Relaxed structures from a DFT study of H2O adsorbed on Si-terminated Mo5Si3(110)

They can include metastable forms and reference structures, such as a clean host or a free molecule. Learned potentials proposed many of the starting structures, and made any amorphous part.

A slab (H2Mo30OSi24), relaxed in rev-vdW-DF2 with the first 21 atoms held:
57
Lattice="10.0396 0 0 -0.743 10.012 0 0 0 22.5" pbc="T T F"
Si 9.141 0.834 6
Si 7.344 2.503 6
Si 5.547 4.172 6
Si 3.75 5.84 6
Si 1.953 7.509 6
Si 0.156 9.178 6
Mo 6.842 0.161 7.01
Mo 1.4 1.508 7.01
Mo 3.248 3.498 7.01
Mo 7.846 4.845 7.01
Mo -0.346 6.835 7.01
Mo 4.251 8.183 7.01
Si 4.121 0.834 7.129
Si 0.527 4.172 7.129
Si 6.973 7.509 7.129
Mo 8.93 2.409 8.058
Mo 5.758 2.597 8.058
Mo 5.335 5.746 8.058
Mo 2.164 5.935 8.058
Mo 1.741 9.083 8.058
Mo 8.61 9.272 8.058
Mo 5.007 0.012 9.439
Si 0.777 0.832 9.375
Si 7.465 0.832 9.379
Mo 3.235 1.658 9.418
Mo 1.408 3.353 9.432
Si 3.876 4.17 9.375
Si 7.217 4.174 9.375
Mo -0.354 4.99 9.432
Mo 7.859 6.686 9.418
Si 0.277 7.512 9.375
Si 3.629 7.512 9.379
Mo 6.087 8.331 9.439
Mo 8.941 2.421 10.729
Mo 5.756 2.571 10.73
Mo 5.338 5.772 10.73
Mo 2.153 5.923 10.728
Mo 1.767 9.088 10.73
Mo 8.583 9.268 10.73
Mo 1.394 1.511 11.725
Mo 3.245 3.504 11.725
Mo 7.849 4.839 11.725
Mo -0.34 6.833 11.725
Mo 6.835 0.152 11.791
Si 4.07 0.882 11.794
Si 7.024 7.461 11.795
Mo 4.258 8.19 11.792
Si 0.527 4.172 11.854
Si 5.547 4.171 12.746
Si 0.155 9.178 12.746
Si 9.155 0.848 12.777
Si 7.357 2.518 12.776
Si 3.737 5.825 12.777
Si 1.939 7.495 12.776
O 5.174 9.178 13.804
H 5.76 8.632 14.373
H 4.586 9.722 14.372

A slab (H2Mo30OSi24), relaxed in rev-vdW-DF2 with the first 21 atoms held:
57
Lattice="10.0396 0 0 -0.743 10.012 0 0 0 22.5" pbc="T T F"
Si 9.141 0.834 6
Si 7.344 2.503 6
Si 5.547 4.172 6
Si 3.75 5.84 6
Si 1.953 7.509 6
Si 0.156 9.178 6
Mo 6.842 0.161 7.01
Mo 1.4 1.508 7.01
Mo 3.248 3.498 7.01
Mo 7.846 4.845 7.01
Mo -0.346 6.835 7.01
Mo 4.251 8.183 7.01
Si 4.121 0.834 7.129
Si 0.527 4.172 7.129
Si 6.973 7.509 7.129
Mo 8.93 2.409 8.058
Mo 5.758 2.597 8.058
Mo 5.335 5.746 8.058
Mo 2.164 5.935 8.058
Mo 1.741 9.083 8.058
Mo 8.61 9.272 8.058
Mo 5.005 0.018 9.427
Si 0.778 0.837 9.364
Si 7.459 0.839 9.375
Mo 3.243 1.66 9.439
Mo 1.415 3.357 9.44
Si 3.867 4.166 9.393
Si 7.216 4.175 9.373
Mo -0.353 4.992 9.428
Mo 7.857 6.692 9.432
Si 0.285 7.501 9.375
Si 3.628 7.506 9.372
Mo 6.092 8.33 9.432
Mo 8.94 2.433 10.712
Mo 5.725 2.6 10.741
Mo 5.354 5.769 10.713
Mo 2.17 5.905 10.741
Mo 1.766 9.098 10.714
Mo 8.592 9.254 10.717
Mo 6.854 0.178 11.733
Mo 1.368 1.476 11.7
Mo 7.871 4.858 11.72
Mo -0.329 6.848 11.734
Mo 4.263 8.212 11.718
Si 4.127 0.829 11.833
Si 0.521 4.176 11.829
Mo 3.262 3.508 11.86
Si 6.978 7.514 11.851
Si 7.347 2.515 12.749
Si 1.966 7.515 12.75
Si 9.145 0.848 12.754
Si 5.602 4.232 12.767
Si 3.809 5.904 12.776
Si 0.167 9.181 12.752
O 2.936 3.096 14.153
H 1.995 2.851 14.283
H 3.078 3.945 14.626

A slab (H2Mo30OSi24), relaxed in rev-vdW-DF2 with the first 21 atoms held:
57
Lattice="10.0396 0 0 -0.743 10.012 0 0 0 22.5" pbc="T T F"
Si 9.141 0.834 6
Si 7.344 2.503 6
Si 5.547 4.172 6
Si 3.75 5.84 6
Si 1.953 7.509 6
Si 0.156 9.178 6
Mo 6.842 0.161 7.01
Mo 1.4 1.508 7.01
Mo 3.248 3.498 7.01
Mo 7.846 4.845 7.01
Mo -0.346 6.835 7.01
Mo 4.251 8.183 7.01
Si 4.121 0.834 7.129
Si 0.527 4.172 7.129
Si 6.973 7.509 7.129
Mo 8.93 2.409 8.058
Mo 5.758 2.597 8.058
Mo 5.335 5.746 8.058
Mo 2.164 5.935 8.058
Mo 1.741 9.083 8.058
Mo 8.61 9.272 8.058
Mo 5.005 0.017 9.432
Si 0.778 0.83 9.373
Si 7.473 0.826 9.375
Mo 3.241 1.656 9.432
Mo 1.41 3.355 9.427
Si 3.865 4.177 9.375
Si 7.223 4.175 9.364
Mo -0.351 4.997 9.44
Mo 7.861 6.694 9.439
Si 0.274 7.501 9.393
Si 3.623 7.51 9.372
Mo 6.094 8.329 9.427
Mo 8.953 2.421 10.712
Mo 5.742 2.578 10.717
Mo 5.349 5.771 10.714
Mo 2.134 5.938 10.741
Mo 1.763 9.104 10.712
Mo 8.615 9.239 10.74
Mo 6.859 0.174 11.733
Mo 1.411 1.534 11.72
Mo 3.259 3.516 11.734
Mo 7.815 4.81 11.7
Mo 4.28 8.196 11.718
Si 0.532 4.166 11.829
Si 6.967 7.514 11.833
Si 4.126 0.84 11.851
Mo -0.338 6.849 11.86
Si 9.153 0.838 12.749
Si 3.755 5.854 12.75
Si 7.357 2.508 12.754
Si 5.548 4.183 12.752
Si 2.011 7.573 12.776
Si 0.212 9.237 12.766
O 9.319 6.49 14.155
H 9.149 5.533 14.286
H 0.116 6.697 14.626

A slab (H2Mo30OSi24), relaxed in rev-vdW-DF2 with the first 21 atoms held:
57
Lattice="10.0396 0 0 -0.743 10.012 0 0 0 22.5" pbc="T T F"
Si 9.141 0.834 6
Si 7.344 2.503 6
Si 5.547 4.172 6
Si 3.75 5.84 6
Si 1.953 7.509 6
Si 0.156 9.178 6
Mo 6.842 0.161 7.01
Mo 1.4 1.508 7.01
Mo 3.248 3.498 7.01
Mo 7.846 4.845 7.01
Mo -0.346 6.835 7.01
Mo 4.251 8.183 7.01
Si 4.121 0.834 7.129
Si 0.527 4.172 7.129
Si 6.973 7.509 7.129
Mo 8.93 2.409 8.058
Mo 5.758 2.597 8.058
Mo 5.335 5.746 8.058
Mo 2.164 5.935 8.058
Mo 1.741 9.083 8.058
Mo 8.61 9.272 8.058
Mo 5.01 0.019 9.44
Si 0.772 0.836 9.373
Si 7.462 0.827 9.393
Mo 3.243 1.655 9.427
Mo 1.411 3.355 9.432
Si 3.879 4.164 9.375
Si 7.223 4.167 9.373
Mo -0.353 4.993 9.432
Mo 7.856 6.693 9.427
Si 0.272 7.514 9.376
Si 3.629 7.512 9.364
Mo 6.094 8.334 9.44
Mo 8.951 2.429 10.712
Mo 5.763 2.565 10.741
Mo 5.36 5.759 10.712
Mo 2.148 5.916 10.718
Mo 1.754 9.11 10.714
Mo 8.579 9.276 10.742
Mo 1.429 1.523 11.719
Mo 3.264 3.511 11.734
Mo 7.857 4.872 11.72
Mo -0.336 6.854 11.734
Mo 4.222 8.148 11.7
Si 4.115 0.84 11.833
Si 6.978 7.503 11.829
Mo 6.851 0.175 11.86
Si 0.532 4.178 11.851
Si 5.559 4.175 12.749
Si 0.161 9.191 12.749
Si 9.2 0.898 12.776
Si 7.4 2.563 12.766
Si 3.763 5.845 12.755
Si 1.955 7.521 12.751
O 5.724 9.831 14.151
H 5.564 8.873 14.285
H 7.301 0.038 14.621

A slab (H2Mo30OSi24), relaxed in rev-vdW-DF2 with the first 21 atoms held:
57
Lattice="10.0396 0 0 -0.743 10.012 0 0 0 22.5" pbc="T T F"
Si 9.141 0.834 6
Si 7.344 2.503 6
Si 5.547 4.172 6
Si 3.75 5.84 6
Si 1.953 7.509 6
Si 0.156 9.178 6
Mo 6.842 0.161 7.01
Mo 1.4 1.508 7.01
Mo 3.248 3.498 7.01
Mo 7.846 4.845 7.01
Mo -0.346 6.835 7.01
Mo 4.251 8.183 7.01
Si 4.121 0.834 7.129
Si 0.527 4.172 7.129
Si 6.973 7.509 7.129
Mo 8.93 2.409 8.058
Mo 5.758 2.597 8.058
Mo 5.335 5.746 8.058
Mo 2.164 5.935 8.058
Mo 1.741 9.083 8.058
Mo 8.61 9.272 8.058
Mo 5.001 0.017 9.432
Si 0.774 0.834 9.379
Si 7.466 0.834 9.377
Mo 3.239 1.652 9.432
Mo 1.408 3.352 9.432
Si 3.874 4.172 9.379
Si 7.222 4.172 9.377
Mo -0.354 4.989 9.432
Mo 7.853 6.691 9.431
Si 0.279 7.507 9.377
Si 3.626 7.511 9.377
Mo 6.092 8.326 9.431
Mo 8.946 2.422 10.726
Mo 5.739 2.582 10.722
Mo 5.359 5.771 10.729
Mo 2.151 5.915 10.722
Mo 1.753 9.101 10.726
Mo 8.585 9.246 10.725
Mo 6.837 0.155 11.732
Mo 1.402 1.511 11.738
Mo 3.244 3.493 11.737
Mo 7.852 4.851 11.733
Mo -0.351 6.83 11.732
Mo 4.257 8.19 11.733
Si 4.12 0.835 11.848
Si 0.527 4.17 11.848
Si 6.97 7.505 11.872
Si 7.34 2.504 12.749
Si 1.954 7.505 12.749
Si 9.138 0.829 12.756
Si 5.548 4.175 12.753
Si 3.753 5.842 12.753
Si 0.151 9.174 12.756
O 6.942 7.494 14.733
H 6.732 8.439 14.843
H 7.906 7.438 14.86
